Relaxed crystal structures

Sb8Se3S9 (P-1), relaxed in r2SCAN+rVV10:
{"group": "P-1", "cell": {"a": 7.746, "b": 11.295, "c": 12.222, "alpha": 90.31, "beta": 108.35, "gamma": 90}, "sites": [["Sb", "2i", 0.0511, 0.4671, 0.3536], ["Sb", "2i", 0.113, 0.3342, 0.9701], ["Sb", "2i", 0.1396, 0.8228, 0.5312], ["Sb", "2i", 0.2049, 0.96, 0.1508], ["Sb", "2i", 0.3083, 0.0334, 0.8532], ["Sb", "2i", 0.3606, 0.168, 0.473], ["Sb", "2i", 0.3928, 0.6721, 0.0293], ["Sb", "2i", 0.4448, 0.5336, 0.6462], ["Se", "2i", 0.0186, 0.1958, 0.7832], ["Se", "2i", 0.0961, 0.8691, 0.944], ["Se", "2i", 0.2711, 0.3048, 0.2863], ["S", "2i", 0.0633, 0.0613, 0.3783], ["S", "2i", 0.1461, 0.3757, 0.5458], ["S", "2i", 0.187, 0.5591, 0.1204], ["S", "2i", 0.2284, 0.6893, 0.7044], ["S", "2i", 0.3143, 0.4431, 0.8739], ["S", "2i", 0.3492, 0.6203, 0.4515], ["S", "2i", 0.3983, 0.1231, 0.0468], ["S", "2i", 0.4345, 0.9414, 0.6212], ["S", "2i", 0.4776, 0.8063, 0.2051]]}

ZnIrSbS2 (Pca21), relaxed in r2SCAN+rVV10:
{"group": "Pca2_1", "cell": {"a": 6.129, "b": 9.967, "c": 6.094}, "sites": [["Ir", "4a", 0.5138, 0.1585, 0.995], ["Sb", "4a", 0.3788, 0.0835, 0.3798], ["S", "4a", 0.6217, 0.222, 0.6242], ["S", "4a", 0.4103, 0.3863, 0.1087], ["Zn", "4a", 0.4427, 0.4171, 0.4863]]}

AlRuSbS2 (Pca21), relaxed in r2SCAN+rVV10:
{"group": "Pca2_1", "cell": {"a": 6.179, "b": 9.756, "c": 6.146}, "sites": [["Ru", "4a", 0.5083, 0.1677, 0.995], ["Sb", "4a", 0.372, 0.0776, 0.3701], ["S", "4a", 0.626, 0.2207, 0.6274], ["S", "4a", 0.4123, 0.4004, 0.1202], ["Al", "4a", 0.4369, 0.3951, 0.4999]]}

BeIrSbS2 (Pca21), relaxed in r2SCAN+rVV10:
{"group": "Pca2_1", "cell": {"a": 6.023, "b": 9.455, "c": 5.972}, "sites": [["Ir", "4a", 0.5137, 0.1705, 0.995], ["Sb", "4a", 0.3786, 0.085, 0.3795], ["S", "4a", 0.6123, 0.2402, 0.6178], ["S", "4a", 0.3951, 0.4064, 0.1257], ["Be", "4a", 0.4297, 0.4224, 0.4935]]}

BeIrSbS2 (Pca21), relaxed in r2SCAN+rVV10:
{"group": "Pca2_1", "cell": {"a": 6.029, "b": 18.912, "c": 5.964}, "sites": [["Ir", "4a", 0.5139, 0.2458, 0.9935], ["Ir", "4a", 0.0113, 0.075, 0.995], ["Sb", "4a", 0.3783, 0.203, 0.3784], ["Sb", "4a", 0.88, 0.1178, 0.3798], ["S", "4a", 0.6112, 0.2803, 0.6162], ["S", "4a", 0.118, 0.0401, 0.6158], ["S", "4a", 0.4003, 0.3649, 0.125], ["S", "4a", 0.9058, 0.4576, 0.126], ["Be", "4a", 0.426, 0.3706, 0.4948], ["Be", "4a", 0.9232, 0.4531, 0.4959]]}

ZnIrSbSeS (Pca21), relaxed in r2SCAN+rVV10:
{"group": "Pca2_1", "cell": {"a": 6.272, "b": 20.087, "c": 6.214}, "sites": [["Ir", "4a", 0.5058, 0.2325, 0.995], ["Ir", "4a", 0.0026, 0.0755, 0.9978], ["Sb", "4a", 0.3754, 0.1941, 0.3742], ["Sb", "4a", 0.877, 0.1142, 0.376], ["Se", "4a", 0.6226, 0.2673, 0.6219], ["Se", "4a", 0.1224, 0.0392, 0.6191], ["S", "4a", 0.4124, 0.3488, 0.0983], ["S", "4a", 0.915, 0.4578, 0.1011], ["Zn", "4a", 0.4267, 0.3645, 0.4684], ["Zn", "4a", 0.9268, 0.445, 0.4714]]}

LiPtSbS2 (Pca21), relaxed in r2SCAN+rVV10:
{"group": "Pca2_1", "cell": {"a": 6.124, "b": 10.183, "c": 6.143}, "sites": [["Pt", "4a", 0.5161, 0.1528, 0.995], ["Sb", "4a", 0.3862, 0.0923, 0.3878], ["S", "4a", 0.6228, 0.2246, 0.6261], ["S", "4a", 0.4167, 0.3712, 0.1096], ["Li", "4a", 0.4288, 0.4318, 0.4792]]}

SbAsSe3 (P21/c), relaxed in r2SCAN:
{"group": "P2_1/n", "cell": {"a": 12.561, "b": 10.554, "c": 4.5, "beta": 89.1}, "sites": [["Sb", "4e", 0.2496, 0.1747, 0.8904], ["As", "4e", 0.4713, 0.3141, 0.3657], ["Se", "4e", 0.3962, 0.113, 0.4967], ["Se", "4e", 0.336, 0.3905, 0.0294], ["Se", "4e", 0.1081, 0.287, 0.5535]]}

SbAsSe2S (P21/c), relaxed in r2SCAN+rVV10:
{"group": "P2_1/n", "cell": {"a": 12.43, "b": 10.028, "c": 4.306, "beta": 89.67}, "sites": [["Sb", "4e", 0.2404, 0.1604, 0.901], ["As", "4e", 0.458, 0.3189, 0.3567], ["Se", "4e", 0.3908, 0.1026, 0.4923], ["S", "4e", 0.3248, 0.3792, 0.0231], ["Se", "4e", 0.0999, 0.2827, 0.5358]]}

BeIrSbSe2 (Pca21), relaxed in r2SCAN+rVV10:
{"group": "Pca2_1", "cell": {"a": 6.214, "b": 9.848, "c": 6.158}, "sites": [["Ir", "4a", 0.5067, 0.1609, 0.995], ["Sb", "4a", 0.3752, 0.0807, 0.3738], ["Se", "4a", 0.6164, 0.236, 0.6187], ["Se", "4a", 0.3957, 0.4009, 0.1218], ["Be", "4a", 0.4336, 0.4209, 0.4896]]}

BeIrSbTe2 (Pca21), relaxed in r2SCAN+rVV10:
{"group": "Pca2_1", "cell": {"a": 6.494, "b": 10.469, "c": 6.46}, "sites": [["Ir", "4a", 0.5023, 0.1502, 0.995], ["Sb", "4a", 0.3689, 0.0757, 0.3668], ["Te", "4a", 0.6217, 0.2268, 0.6233], ["Te", "4a", 0.3972, 0.3906, 0.117], ["Be", "4a", 0.4447, 0.418, 0.4888]]}

BeCoSbS2 (Pca21), relaxed in r2SCAN+rVV10:
{"group": "Pca2_1", "cell": {"a": 5.849, "b": 9.251, "c": 5.778}, "sites": [["Co", "4a", 0.5205, 0.172, 0.995], ["Sb", "4a", 0.3748, 0.0829, 0.3771], ["S", "4a", 0.6192, 0.2361, 0.6287], ["S", "4a", 0.4008, 0.3987, 0.1211], ["Be", "4a", 0.432, 0.4199, 0.4929]]}

CoSbS (Pca21), relaxed in r2SCAN+rVV10:
{"group": "Pca2_1", "cell": {"a": 5.823, "b": 5.809, "c": 5.824}, "sites": [["Co", "4a", 0.5152, 0.2743, 0.995], ["Sb", "4a", 0.3774, 0.1321, 0.3762], ["S", "4a", 0.6238, 0.3789, 0.6233]]}
